Relaxed structures: amorphous SiO2/HfO2 with an oxide layer of 75% W and 25% Te

Each slab has the added oxide between SiO2 below and HfO2 above. Learned potentials melted, quenched and relaxed it. DFT then relaxed only its middle, for up to 12 steps.

A slab (Hf24O118Si24Te2W6), relaxed in r2SCAN:
174
Lattice="10.5 0 0 0 10.5 0 0 0 31" pbc="T T F"
O 7.79 6.24 5.478
O 4.939 6.402 5.53
O 10.41 6.859 5.468
O 6.233 4.165 5.703
O 9.533 4.225 5.809
O 0.733 9.463 5.84
O 2.525 7.428 5.853
O 2.498 0.951 6.018
Si 6.339 5.727 6.033
O 10.414 1.648 6.125
O 7.831 2.153 6.1
Si 9.263 5.832 6.061
Si 0.988 7.881 6.189
O 5.089 1.95 6.262
Si 1.001 0.464 6.466
Si 9.294 2.764 6.534
Si 6.422 2.822 6.571
Si 3.802 6.824 6.645
Si 3.625 1.691 6.93
O 2.949 3.075 7.417
O 6.349 5.993 7.64
O 4.55 7.909 7.61
O 3.467 5.588 7.679
O 9.305 6.053 7.685
O 0.857 7.606 7.791
O 1.061 4.887 8.028
O 0.977 0.293 8.072
O 7.126 8.416 8.115
O 3.947 0.714 8.163
O 9.174 3.035 8.158
O 6.599 3.22 8.158
Si 2.572 4.368 8.291
Si 5.906 7.375 8.345
Si 0.24 6.236 8.421
O 9.079 9.995 8.804
O 6.504 0.295 8.908
Si 7.905 3.385 9.135
Si 7.565 9.588 9.134
Si 0.051 10.425 9.324
Si 4.972 0.553 9.372
O 2.679 3.964 9.871
O 8.056 4.83 9.918
O 5.654 7.179 9.927
O 0.364 6.432 9.996
O 0.799 9.297 10.218
O 4.449 9.773 10.213
O 10.371 1.212 10.269
O 4.88 1.849 10.328
O 7.792 2.337 10.369
O 7.424 9.013 10.658
Si 6.434 7.823 11.199
Si 2.35 3.753 11.467
Si 8.157 5.301 11.499
Si 0.536 6.217 11.589
Si 0.092 1.466 11.846
O 7.312 6.637 11.83
Si 1.166 9.144 11.789
Si 4.208 9.568 11.799
Si 4.775 1.952 11.946
O 1.188 2.669 11.862
O 1.807 5.238 11.949
Si 7.734 2.506 11.986
O 9.665 5.522 12.003
O 2.749 8.958 12.074
O 3.73 3.196 12.186
O 5.351 8.48 12.24
O 0.61 7.694 12.287
O 7.666 4.061 12.39
O 0.608 0.028 12.495
O 4.222 0.523 12.515
O 9.137 1.828 12.529
O 6.296 1.981 12.529
O 5.584 5.261 14.011
O 10.034 4.362 14.548
Te 3.455 6.982 14.873
O 6.857 10.357 14.938
O 1.987 2.415 15.09
O 4.323 8.62 15.275
O 7.293 3.304 15.401
O 7.84 5.686 15.464
W 5.879 4.646 15.593
O 4.356 0.911 15.653
Te 9.537 0.13 15.806
W 9.056 3.816 15.822
O 1.864 7.233 15.844
O 4.693 3.353 15.908
W 5.452 10.037 15.904
O 9.744 2.128 16.128
O 4.347 5.988 16.137
O 0.555 9.596 16.211
W 3.017 2.401 16.451
O 6.781 8.01 16.552
O 9.528 7.485 16.812
W 7.879 6.758 16.994
O 9.379 4.756 17.343
O 2.531 3.853 17.395
O 6.379 5.301 17.355
W 0.96 7.99 17.422
O 2.449 1.075 17.505
O 8.863 10.456 17.455
O 5.899 10.268 17.569
O 2.368 8.879 17.957
O 1.127 6.406 18.336
O 7.886 6.518 18.883
O 0.07 8.691 18.979
O 4.363 3.839 19.247
O 4.201 6.314 19.201
O 4.391 1.186 19.263
O 7.662 1.178 19.34
Hf 2.594 4.969 19.337
Hf 2.708 0.076 19.363
O 0.701 0.798 19.405
O 0.698 3.891 19.389
O 7.72 3.971 19.384
O 7.672 9.127 19.395
Hf 9.477 4.963 19.511
Hf 5.924 5.133 19.475
O 4.327 9.179 19.477
Hf 9.33 10.464 19.544
Hf 6.02 10.434 19.713
O 2.284 6.587 20.742
O 9.599 6.582 20.731
Hf 4.175 7.698 20.731
Hf 0.737 2.391 20.804
Hf 4.29 2.529 20.822
Hf 7.701 2.527 20.846
O 6.07 6.633 20.836
Hf 7.765 7.787 20.799
Hf 0.727 7.854 20.834
O 2.548 1.4 20.966
O 9.446 1.399 21.065
O 2.339 9.161 21.104
O 5.985 1.374 21.207
O 2.573 3.93 21.162
O 5.962 3.945 21.244
O 9.459 3.899 21.26
O 6.039 9.104 21.325
O 9.499 9.163 21.265
O 0.731 2.76 22.912
O 4.229 2.759 22.912
O 7.73 2.759 22.913
O 0.728 8.009 22.914
O 4.23 8.009 22.916
O 7.73 8.01 22.916
O 0.731 0.035 23.108
O 4.233 0.034 23.108
O 7.73 0.033 23.113
O 0.733 5.285 23.105
O 4.23 5.284 23.109
O 7.731 5.283 23.112
Hf 2.481 4.17 23.397
Hf 5.979 4.171 23.397
Hf 9.482 4.171 23.396
Hf 2.481 9.421 23.397
Hf 5.98 9.42 23.402
Hf 9.481 9.42 23.4
Hf 0.732 1.507 24.495
Hf 4.231 1.505 24.496
Hf 7.731 1.506 24.497
Hf 0.732 6.755 24.496
Hf 4.23 6.755 24.498
Hf 7.732 6.755 24.498
O 2.482 0.358 24.922
O 5.98 0.358 24.927
O 9.481 0.358 24.923
O 2.481 2.799 24.869
O 5.977 2.797 24.868
O 9.481 2.797 24.866
O 2.481 5.608 24.924
O 5.979 5.609 24.922
O 9.484 5.605 24.921
O 2.477 8.049 24.867
O 5.98 8.048 24.873
O 9.481 8.045 24.87

A slab (Hf24O118Si24Te2W6), relaxed in r2SCAN:
174
Lattice="10.5 0 0 0 10.5 0 0 0 31" pbc="T T F"
O 7.074 5.351 5.439
O 8.519 3.264 5.51
O 4.987 6.878 5.599
O 9.658 9.838 5.63
O 0.181 1.954 5.778
O 0.359 4.674 5.791
O 10.15 7.222 5.802
O 5.812 2.971 5.877
O 3.707 4.437 5.914
O 2.232 6.563 5.869
O 7.643 7.976 5.88
Si 7.146 3.866 6.107
Si 6.57 6.749 6.089
Si 9.993 3.36 6.202
Si 3.713 6.039 6.262
Si 9.18 8.419 6.306
Si 0.029 0.477 6.43
Si 0.732 6.16 6.37
O 3.584 1.677 6.522
Si 4.358 3.107 6.611
O 1.559 10.446 6.638
Si 2.772 0.63 7.481
O 7.267 3.893 7.732
O 6.54 6.491 7.678
O 9.819 3.483 7.813
O 9.779 0.637 7.875
O 3.912 6.239 7.866
O 9.44 8.628 7.925
O 0.684 6.24 8
O 3.672 9.899 8.082
O 4.418 3.445 8.181
O 2.139 1.494 8.709
Si 8.556 4.02 8.687
Si 5.299 6.483 8.69
O 8.817 5.601 9.01
Si 9.726 9.904 8.951
O 5.288 7.994 9.277
Si 10.314 6.171 9.361
Si 4.254 9.224 9.428
Si 4.539 3.904 9.721
O 5.48 5.254 9.744
O 0.627 10.124 9.803
O 8.446 3.098 10.023
O 8.485 9.97 9.996
Si 1.428 1.038 10.09
O 10.341 7.563 10.23
O 4.978 10.466 10.16
O 3.053 8.615 10.323
O 0.431 5.074 10.386
O 5.01 2.564 10.501
O 0.328 2.068 10.635
O 3.225 4.344 10.563
Si 4.355 1.188 11.035
O 2.716 1.028 11.098
Si 9.37 2.493 11.223
Si 8.355 10.098 11.626
Si 10.498 7.861 11.85
O 8.721 1.174 11.94
Si 3.048 8.107 11.863
Si 0.205 4.936 11.994
O 3.352 6.534 11.998
Si 3.12 4.938 12.081
O 9.448 9.038 12.242
O 6.899 9.71 12.238
O 9.678 3.704 12.281
O 1.493 8.343 12.328
O 4.909 0.934 12.516
O 10.197 6.397 12.535
O 1.642 4.561 12.619
O 4.256 8.884 12.64
Si 5.45 9.975 12.964
O 4.21 4.278 13.08
O 6.854 3.605 13.288
W 5.554 3.841 14.354
O 5.598 10.051 14.566
O 4.997 2.264 14.859
O 1.929 5.505 15.142
O 5.072 5.77 15.102
O 8.003 6.305 15.316
O 3.007 0.171 15.49
Te 0.267 1.622 15.473
O 0.346 10.208 15.781
O 8.992 1.769 15.904
O 6.719 4.034 15.976
W 4.84 0.318 16.143
O 10.029 4.686 16.087
Te 1.923 9.262 16.35
W 8.207 5.064 16.461
W 1.036 5.713 16.596
O 6.565 1.028 16.688
O 3.648 4.016 16.673
W 4.296 5.653 16.736
O 0.395 7.337 16.695
O 1.153 2.15 17.026
O 4.76 9.369 17.043
O 2.939 6.743 17.138
O 4.168 1.532 17.372
W 7.898 1.673 17.737
O 8.478 3.372 17.849
O 8.226 5.976 17.984
O 8.957 0.331 18.111
Hf 2.817 2.719 18.106
O 5.373 5.612 18.123
O 1.887 9.819 18.108
O 1.451 4.731 18.188
O 7.169 1.64 19.464
O 3.744 3.748 19.58
O 2.728 1.452 19.673
O 10.322 6.636 19.845
O 10.153 9.307 19.916
O 6.99 9.426 19.867
O 10.354 1.362 19.977
Hf 8.44 5.587 20.037
Hf 1.335 10.483 19.998
O 3.212 6.329 20.067
O 6.669 6.678 20.088
Hf 1.359 5.356 20.239
Hf 5.111 5.271 20.315
Hf 8.541 10.473 20.257
O 7.011 4.17 20.384
O 9.886 4.211 20.528
O 1.714 8.992 21.285
Hf 3.361 2.496 21.369
Hf 6.58 2.494 21.438
O 1.699 3.741 21.408
Hf 10.238 7.942 21.444
Hf 6.647 8.201 21.383
O 4.808 8.986 21.387
Hf 10.447 2.581 21.497
Hf 3.329 7.779 21.518
O 4.956 3.789 21.735
O 5.025 1.29 21.828
O 8.463 1.54 21.838
O 8.622 6.534 21.849
O 1.558 1.213 21.921
O 1.394 6.517 21.945
O 8.55 9.156 21.858
O 4.976 6.47 21.972
O 3.257 2.447 23.569
O 6.762 2.444 23.568
O 10.259 2.447 23.572
O 3.256 7.698 23.57
O 6.761 7.694 23.566
O 10.262 7.695 23.566
O 3.26 5.168 23.765
O 6.76 5.167 23.759
O 10.261 5.167 23.767
O 3.259 10.42 23.767
O 6.761 10.416 23.762
O 10.259 10.418 23.762
Hf 5.01 6.282 24.05
Hf 8.511 6.282 24.048
Hf 1.508 1.034 24.054
Hf 5.011 1.032 24.051
Hf 8.51 1.034 24.052
Hf 1.51 6.284 24.054
Hf 3.26 3.696 25.154
Hf 6.76 3.696 25.151
Hf 10.259 3.696 25.158
Hf 3.259 8.946 25.155
Hf 6.76 8.944 25.151
Hf 10.259 8.945 25.152
O 1.51 2.401 25.529
O 5.009 2.399 25.523
O 8.51 2.401 25.528
O 5.012 7.649 25.524
O 1.508 7.651 25.529
O 8.511 7.65 25.521
O 1.51 4.844 25.581
O 5.011 4.841 25.577
O 8.506 4.844 25.579
O 1.507 10.094 25.579
O 5.011 10.091 25.578
O 8.509 10.092 25.579

A slab (Hf24O118Si24Te2W6), relaxed in r2SCAN:
174
Lattice="10.5 0 0 0 10.5 0 0 0 30" pbc="T T F"
O 1.726 0.815 5.011
O 8.563 4.352 5.065
O 8.873 7.211 5.144
O 9.904 9.843 5.132
O 4.494 1.259 5.21
O 7.326 1.817 5.335
O 9.898 2.016 5.369
O 2.766 3.223 5.392
O 5.592 3.574 5.616
Si 0.227 0.651 5.673
Si 2.967 1.622 5.703
Si 8.208 5.837 5.721
O 6.58 5.995 5.673
Si 8.563 2.838 5.75
Si 5.797 2.002 5.878
O 1.761 5.754 5.897
Si 9.53 8.482 5.96
Si 2.728 4.519 6.346
Si 5.654 4.928 6.482
O 0.451 7.987 6.514
O 4.114 5.325 6.607
Si 1.43 6.865 7.048
O 8.553 8.902 7.173
O 0.432 0.506 7.289
O 2.876 1.287 7.297
O 8.64 5.703 7.291
O 5.712 1.647 7.449
O 8.455 3.114 7.364
O 2.737 7.598 7.678
O 2.188 3.916 7.761
O 6.353 4.644 7.928
Si 7.969 4.474 8.138
Si 1.719 0.686 8.272
O 0.811 6.047 8.3
O 6.681 10.021 8.591
Si 8.082 9.222 8.67
Si 6.014 0.981 8.893
O 2.012 9.778 8.885
Si 1.64 4.834 8.955
Si 2.564 8.314 9.147
O 7.62 7.742 9.371
O 1.741 1.685 9.549
O 9.202 9.903 9.628
O 0.523 3.972 9.693
O 8.397 4.5 9.655
O 7.031 1.907 9.783
O 4.046 8.453 9.769
O 4.716 0.821 9.891
O 2.869 5.338 9.872
O 5.42 6.011 10.147
O 1.551 7.671 10.211
Si 0.827 2.612 10.489
Si 6.691 7.022 10.518
O 9.981 1.776 10.665
Si 4.032 5.675 10.95
Si 9.524 0.252 11.004
Te 10.321 7.038 11.135
Si 8.412 4.703 11.259
Si 4.469 8.398 11.332
Si 7.264 1.884 11.41
O 6.077 8.234 11.396
Si 4.552 0.818 11.53
O 7.529 6.04 11.492
O 8.155 0.584 11.783
O 9.872 5.18 11.816
O 1.478 3.183 11.862
O 7.825 3.334 11.907
O 3.989 4.349 11.909
O 3.809 7.002 11.894
O 0.144 10.035 11.91
O 4.17 9.819 12.039
O 5.877 1.517 12.143
O 3.416 1.729 12.194
O 9.088 8.018 12.43
Si 2.956 3.23 12.497
O 0.956 7.33 12.64
Te 10.444 8.804 13.519
O 2.867 3.546 14.112
O 8.606 9.836 14.297
O 8.084 5.506 15.124
O 9.957 7.327 15.063
O 2.971 6.345 15.167
O 5.267 4.809 15.268
O 7.172 2.683 15.358
W 3.442 4.739 15.439
O 3.269 9.693 15.371
O 6.213 9.82 15.609
O 0.57 4.963 15.846
W 6.984 4.244 16.016
W 8.08 9.776 15.996
W 9.697 5.936 16.158
O 10.175 9.724 16.178
W 4.587 9.556 16.454
O 8.004 8.243 16.912
O 3.144 4.28 17.119
O 8.687 4.412 17.126
O 8.21 0.623 17.154
O 1.777 8.067 17.247
O 1.792 0.642 17.37
O 4.44 8.042 17.392
W 0.909 9.607 17.433
O 4.396 0.269 17.727
O 6.324 4.116 17.672
O 9.776 6.676 17.875
O 10.056 9.619 18.757
O 9.486 2.431 19.023
Hf 8.108 4.008 19.047
O 4.363 5.907 19.027
Hf 3.092 7.518 18.972
Hf 8.371 7.726 19.042
O 1.738 2.635 19.128
O 4.247 2.585 19.073
O 1.806 5.949 19.07
O 7.335 6.055 19.149
Hf 2.993 1.01 19.178
O 7.009 2.271 19.162
O 2.147 9.489 19.235
O 7.253 9.465 19.155
Hf 8.351 0.77 19.345
Hf 3.132 4.269 19.355
O 9.753 4.497 20.336
O 4.571 7.995 20.323
O 4.569 0.557 20.502
Hf 0.353 2.575 20.532
Hf 5.772 5.99 20.524
O 9.829 7.722 20.462
Hf 5.613 2.464 20.591
Hf 0.529 6.026 20.609
Hf 0.619 9.5 20.639
Hf 5.861 9.479 20.655
O 9.823 0.653 20.777
O 7.026 4.208 20.936
O 4.534 4.27 20.88
O 1.829 0.807 20.992
O 1.848 7.719 21.036
O 7.1 0.724 21.092
O 1.773 4.278 21.064
O 7.06 7.719 21.065
O 0.664 2.493 22.694
O 5.913 2.493 22.7
O 0.662 5.995 22.696
O 5.911 5.996 22.701
O 0.661 9.493 22.695
O 5.91 9.494 22.701
O 3.192 2.494 22.894
O 8.441 2.495 22.898
O 3.19 5.994 22.895
O 8.439 5.997 22.898
O 3.189 9.494 22.895
O 8.438 9.495 22.898
Hf 2.078 0.744 23.178
Hf 7.327 0.745 23.186
Hf 2.079 4.242 23.179
Hf 7.329 4.245 23.184
Hf 2.077 7.744 23.179
Hf 7.325 7.745 23.188
Hf 4.664 2.493 24.285
Hf 9.916 2.494 24.282
Hf 4.662 5.993 24.285
Hf 9.915 5.995 24.282
Hf 4.661 9.493 24.285
Hf 9.914 9.494 24.282
O 0.709 0.745 24.65
O 0.71 4.242 24.65
O 3.517 0.745 24.708
O 5.958 0.743 24.657
O 8.769 0.745 24.711
O 3.518 4.244 24.709
O 5.959 4.243 24.655
O 8.771 4.247 24.71
O 0.71 7.744 24.653
O 3.517 7.744 24.707
O 5.957 7.744 24.66
O 8.77 7.746 24.711

A slab (Hf24O118Si24Te2W6), relaxed in r2SCAN:
174
Lattice="10.5 0 0 0 10.5 0 0 0 30" pbc="T T F"
O 9.453 1.031 5.04
O 0.976 9.902 5.032
O 2.692 1.472 5.052
O 9.105 8.671 5.239
O 3.424 9.337 5.225
O 3.265 4.152 5.275
O 4.354 6.725 5.298
O 8.498 3.562 5.422
Si 9.963 10.041 5.551
Si 2.359 10.477 5.647
O 0.69 3.065 5.67
O 5.934 4.643 5.71
Si 9.647 2.476 5.835
Si 2.338 2.895 5.803
O 8.193 6.123 5.766
Si 4.397 5.188 5.913
Si 4.208 8.184 6.045
Si 7.524 4.675 6.15
O 5.645 8.907 6.324
Si 8.807 7.499 6.372
O 10.143 7.243 7.235
O 9.979 10.101 7.174
O 2.252 0.192 7.279
O 9.347 2.107 7.398
O 2.799 2.696 7.359
O 3.351 7.867 7.398
O 7.481 0.161 7.526
O 3.961 5.355 7.481
O 7.769 8.031 7.479
Si 6.704 9.219 7.509
O 7.533 4.379 7.736
Si 9.003 0.622 7.955
Si 2.952 1.328 8.224
Si 3.072 6.487 8.234
O 1.5 6.109 8.367
O 4.458 0.77 8.488
Si 0.166 6.936 8.715
O 5.926 9.202 8.944
Si 6.738 4.533 9.124
O 6.28 6.085 9.388
O 9.171 0.674 9.545
O 5.432 3.607 9.459
Si 5.37 0.06 9.623
O 9.604 6.072 9.583
O 0.557 8.245 9.591
O 2.437 1.446 9.782
O 3.536 6.642 9.786
O 6.628 0.93 10.181
O 7.912 4.227 10.213
Si 8.115 0.743 10.771
Si 8.757 5.484 10.812
Si 4.63 3.81 10.892
O 3.11 4.398 10.875
O 4.343 10.386 10.881
Si 6.165 6.401 11.001
Si 2.841 5.961 11.113
Si 1.032 7.957 11.135
Si 3.281 1.135 11.172
O 1.282 6.331 11.213
O 5.433 7.805 11.352
O 2.471 8.629 11.41
O 4.33 2.351 11.52
O 7.718 6.538 11.47
O 5.516 5.002 11.618
O 8.27 9.909 11.618
O 8.489 2.002 11.76
O 0.77 2.687 12.005
O 9.562 4.834 12.074
O 10.298 8.255 12.102
O 2.379 0.681 12.405
O 3.499 6.489 12.547
W 9.735 3.078 12.59
Te 4.087 8.293 12.63
Si 9.284 9.334 12.757
O 10.286 0.098 13.165
Si 1.384 0.221 13.616
O 8.295 8.644 13.785
O 1.841 9.201 14.008
O 5.685 7.706 14.12
O 9.796 2.995 14.348
O 6.676 2.573 14.475
O 1.493 1.257 14.827
O 1.199 6.587 14.916
W 7.163 7.835 15.171
O 8.4 6.479 15.278
W 1.35 8.142 15.586
O 10.261 8.957 15.617
O 3.21 8.68 15.973
O 8.724 1.275 16.092
Hf 0.18 2.028 16.133
W 7.27 2.4 16.077
O 7.467 9.349 16.12
O 7.833 3.993 16.714
O 6.507 7.019 16.737
O 6.07 1.593 17.098
O 0.445 3.571 17.205
Hf 8.145 5.987 17.291
Hf 9.168 9.666 17.319
O 0.242 0.508 17.414
O 1.444 7.896 17.488
O 4.805 10.017 17.693
O 9.145 7.682 17.754
W 3.34 9.052 17.79
O 5.107 4.157 17.949
O 2.3 10.094 18.734
O 8.05 10.483 18.777
O 9.633 5.543 18.892
O 3.886 7.747 18.89
Hf 6.053 0.563 19.007
O 7.113 5.527 19.113
O 1.702 5.556 19.07
O 1.843 2.287 19.204
Hf 0.468 3.856 19.229
O 9.717 2.192 19.251
Hf 0.341 7.239 19.259
O 10.223 9.27 19.297
O 6.757 2.578 19.388
W 5.77 4.212 19.519
O 6.325 8.974 19.529
Hf 0.557 0.63 19.579
O 4.496 0.963 20.098
O 4.865 6.024 20.277
O 4.267 3.776 20.514
Te 5.157 7.939 20.58
Hf 2.814 5.616 20.72
O 9.37 7.435 20.733
Hf 8.452 9.392 20.66
Hf 3.055 2.071 20.786
Hf 8.379 2.226 20.785
Hf 8.413 5.639 20.78
O 9.559 4.007 20.913
O 1.646 7.23 21.005
O 7.045 0.51 21.128
O 9.57 0.498 21.082
O 1.735 0.625 21.233
O 1.767 3.96 21.196
O 6.997 4.096 21.267
O 6.899 7.383 21.271
O 2.965 2.232 22.881
O 8.216 2.231 22.883
O 2.965 5.725 22.879
O 8.214 5.728 22.884
O 2.963 9.23 22.876
O 8.212 9.229 22.882
O 0.437 2.234 23.077
O 5.687 2.226 23.071
O 0.435 5.729 23.075
O 5.686 5.723 23.076
O 0.435 9.23 23.077
O 5.685 9.225 23.073
Hf 1.551 0.481 23.363
Hf 6.802 0.477 23.363
Hf 1.554 3.982 23.365
Hf 6.804 3.976 23.364
Hf 1.549 7.479 23.36
Hf 6.8 7.475 23.364
Hf 4.219 2.225 24.464
Hf 9.467 2.231 24.468
Hf 4.216 5.723 24.465
Hf 9.467 5.728 24.468
Hf 4.213 9.225 24.462
Hf 9.464 9.228 24.467
O 2.921 0.476 24.836
O 8.17 0.479 24.839
O 2.924 3.98 24.84
O 8.173 3.979 24.84
O 2.919 7.48 24.832
O 8.169 7.482 24.839
O 0.112 0.481 24.888
O 5.363 0.475 24.886
O 0.116 3.982 24.893
O 5.366 3.972 24.889
O 0.112 7.478 24.889
O 5.361 7.473 24.888

A slab (Hf24O118Si24Te2W6), relaxed in r2SCAN:
174
Lattice="10.5 0 0 0 10.5 0 0 0 31" pbc="T T F"
O 9.097 1.572 5.407
O 8.231 4.339 5.495
O 7.171 6.848 5.497
O 8.261 9.441 5.552
O 0.413 10.182 5.796
Si 9.341 0.075 6.058
O 3.192 10.084 6.147
Si 8.939 3.014 6.198
O 5.529 4.785 6.167
Si 7.1 5.345 6.177
Si 7.196 8.347 6.184
O 5.653 8.899 6.202
O 5.599 0.946 6.381
O 2.897 3.779 6.62
O 10.487 3.394 6.709
Si 4.717 10.113 6.767
Si 1.708 10.411 6.779
O 1.726 1.472 7.218
O 7.702 2.66 7.222
Si 4.393 4.19 7.225
Si 1.526 3.075 7.283
Si 6.295 1.896 7.519
O 9.164 0.213 7.675
O 7.541 5.536 7.737
O 7.702 8.119 7.714
O 5.116 2.912 7.921
O 1.435 9.415 8.036
O 4.487 10.1 8.377
O 4.138 5.215 8.458
O 6.744 0.899 8.711
Si 7.386 6.855 8.68
O 1.603 3.578 8.816
Si 8.28 0.438 8.996
O 5.848 6.997 9.179
Si 1.558 9.84 9.651
O 8.948 1.673 9.793
Si 4.859 5.776 9.787
O 8.45 6.591 9.846
O 0.864 0.786 9.913
O 8.163 9.66 9.993
Si 4.544 10.482 9.977
O 3.035 9.963 10.332
O 4.761 1.55 10.386
Si 1.582 3.882 10.373
O 5.265 4.337 10.522
O 0.746 8.713 10.479
Si 10.271 1.694 10.699
O 2.88 3.157 10.917
O 1.631 5.41 10.893
O 3.933 6.58 10.852
O 5.664 9.697 10.865
O 0.239 3.22 10.954
Si 4.466 2.98 11.085
Si 7.194 9.38 11.292
Si 8.406 6.666 11.464
Si 2.716 6.178 11.847
O 7.321 7.834 11.758
O 9.908 6.98 11.973
Si 0.52 8.145 11.976
O 7.296 2.688 12.147
O 10.024 1.163 12.177
O 8.05 5.302 12.188
O 1.914 7.449 12.474
O 7.853 10.199 12.527
O 4.571 2.961 12.706
O 10.416 9.264 12.973
Si 9.357 0.009 13.057
O 3.213 5.227 13.08
W 7.393 3.891 13.338
O 5.86 5.054 13.403
Si 4.447 4.293 13.661
O 9.149 3.83 14.101
Te 0.286 4.771 14.148
O 9.283 0.585 14.545
O 6.66 3.043 14.779
O 4.268 3.772 15.187
O 4.268 6.518 15.41
O 10.388 5.976 15.507
O 0.979 3.689 15.55
Si 9.511 0.067 16.047
O 4.592 1.109 16.039
O 0.466 9.736 16.014
W 5.379 2.603 16.305
O 8.284 9.538 16.342
O 2.963 8.641 16.679
W 3.534 6.851 16.907
O 7.014 2.083 17.002
Te 1.989 10.23 17.026
O 9.672 1.23 17.134
O 9.114 4.096 17.081
O 2.168 5.714 17.102
W 0.283 4.663 17.155
O 7.639 7.144 17.602
O 4.864 3.156 17.942
W 7.654 8.821 17.969
O 4.784 6.597 18.136
O 0.868 3.405 18.23
O 6.062 9.676 18.224
Hf 8.478 2.388 18.29
O 10.488 6.045 18.489
O 1.353 9.598 18.609
O 9.042 9.52 18.865
O 7.026 1.69 19.711
O 9.052 3.846 19.679
O 2.015 7.409 19.785
O 9.521 1.347 19.868
O 4.396 1.125 19.951
O 6.632 4.705 19.958
O 4.142 4.777 19.971
O 7.073 8.142 19.995
O 1.501 1.3 20.134
Hf 5.328 3.034 20.052
O 4.456 8.254 20.097
Hf 5.434 6.404 20.233
W 0.524 6.504 20.207
Hf 5.492 9.939 20.246
Hf 0.154 10.156 20.196
O 1.269 4.74 20.311
Hf 0.279 2.929 20.465
O 10.176 8.138 20.49
O 9.387 6.129 21.32
Hf 8.043 4.545 21.409
Hf 2.97 1.174 21.516
Hf 8.088 1.278 21.506
Hf 8.333 8.081 21.535
Hf 2.988 8.198 21.548
Hf 2.925 4.702 21.569
O 4.032 2.949 21.66
O 9.191 10.026 21.675
O 4.09 6.443 21.82
O 1.501 9.805 21.808
O 4.034 9.954 21.817
O 6.702 2.927 21.924
O 9.342 2.901 21.948
O 6.858 6.439 21.922
O 6.709 10.107 21.859
O 1.58 2.959 22.043
O 1.489 6.524 22.001
O 2.656 1.19 23.62
O 7.908 1.197 23.627
O 2.658 4.694 23.621
O 7.908 4.688 23.627
O 2.658 8.192 23.625
O 7.907 8.192 23.626
O 0.129 1.192 23.816
O 5.38 1.193 23.816
O 0.13 4.693 23.818
O 5.38 4.691 23.82
O 0.129 8.193 23.819
O 5.381 8.191 23.821
Hf 1.244 2.942 24.102
Hf 6.498 2.942 24.112
Hf 1.246 6.443 24.108
Hf 6.494 6.441 24.11
Hf 1.245 9.942 24.106
Hf 6.495 9.943 24.107
Hf 3.908 1.19 25.206
Hf 9.161 1.192 25.21
Hf 3.908 4.69 25.208
Hf 9.161 4.691 25.211
Hf 3.909 8.191 25.209
Hf 9.159 8.191 25.21
O 2.614 2.943 25.575
O 5.056 2.939 25.634
O 7.865 2.945 25.59
O 10.309 2.941 25.631
O 2.614 6.442 25.583
O 5.056 6.44 25.634
O 7.865 6.443 25.583
O 10.307 6.442 25.634
O 2.614 9.946 25.581
O 5.055 9.941 25.631
O 7.865 9.945 25.581
O 10.307 9.942 25.634
